Ta5Nb3Au2 (Amm2)

Ta5Nb3Au2 was built from Ta4Au (Fmmm; itself a constructed crystal) by replacing 37.5% of the Ta by Nb in an ordered pattern.

How was it computed?
Structure relaxed by r2SCAN in a DFT program. Relaxed separately: the hybrid HSE06, PBEsol and the machine-learned potential PET-OMat-S.

Computing times, on virtual CPUs of a shared AMD EPYC server
Method | k-points | One run
r2SCAN | 9×7×7 | 3.9 min on 1 CPU
PBEsol | 9×7×7 | 2.5 min on 1 CPU
r2SCAN+SOC | 9×7×7 | 3.9 min on 4 CPUs
HSE06 | 9×7×7 | 2 min on 16 CPUs
PET-OMat-S | n/a | under 1 s on 1 CPU
One run is the wall time to compute the 10-atom cell from scratch, at fixed geometry with those k-points, plus any analysis of its bands, orbitals and charges, which differs between methods.

HSE06 tends to make a metal's bands too wide and its moments too large, so a GGA is often nearer to measurement. The density of states is a broadened average over interpolated bands, and can be 20% or more from the value at the Fermi level itself.

What does the calculation predict?
Property | r2SCAN | HSE06 | PBEsol | PET-OMat-S
Formation energy (eV/atom) | −0.062 | −0.066 | −0.067 | −0.063
Volume per atom (Å³) | 17.81 | 17.77 | 17.40 | 18.10
Bulk modulus (GPa) | n/a | n/a | 198 | 176
Density of states within 0.4 eV of E_F (states/eV per atom) | 0.92 | 0.78 | 0.94 | n/a
Shear modulus (GPa) | n/a | n/a | 51 | 42
Debye temperature from elasticity (K) | n/a | n/a | 239 | 219

It has no band gap in r2SCAN, and the states at the Fermi level are mainly Ta d and Nb d. It has none in HSE06 either.

What is known of its stability?
At 0 K, r2SCAN finds no imaginary vibration at the zone centre. Its r2SCAN energy of mixing from Ta4Au and Nb4Au in the Fmmm structure is −4 meV/atom.

Where are the atoms?
Orthorhombic, Amm2 (No. 38), with a = 3.472 Å, b = 4.466 Å, c = 22.977 Å
Ta 2b (1/2, 0, 0.6993), 2a (0, 0, 0.1977), 2b (1/2, 0, 0.3015), 2b (1/2, 0, 0.8999), 2a (0, 0, 0.6001)
Nb 2a (0, 0, 0.8011), 2a (0, 0, 0.4013), 2b (1/2, 0, 0.0990)
Au 2a (0, 0, 0.9984), 2b (1/2, 0, 0.5017)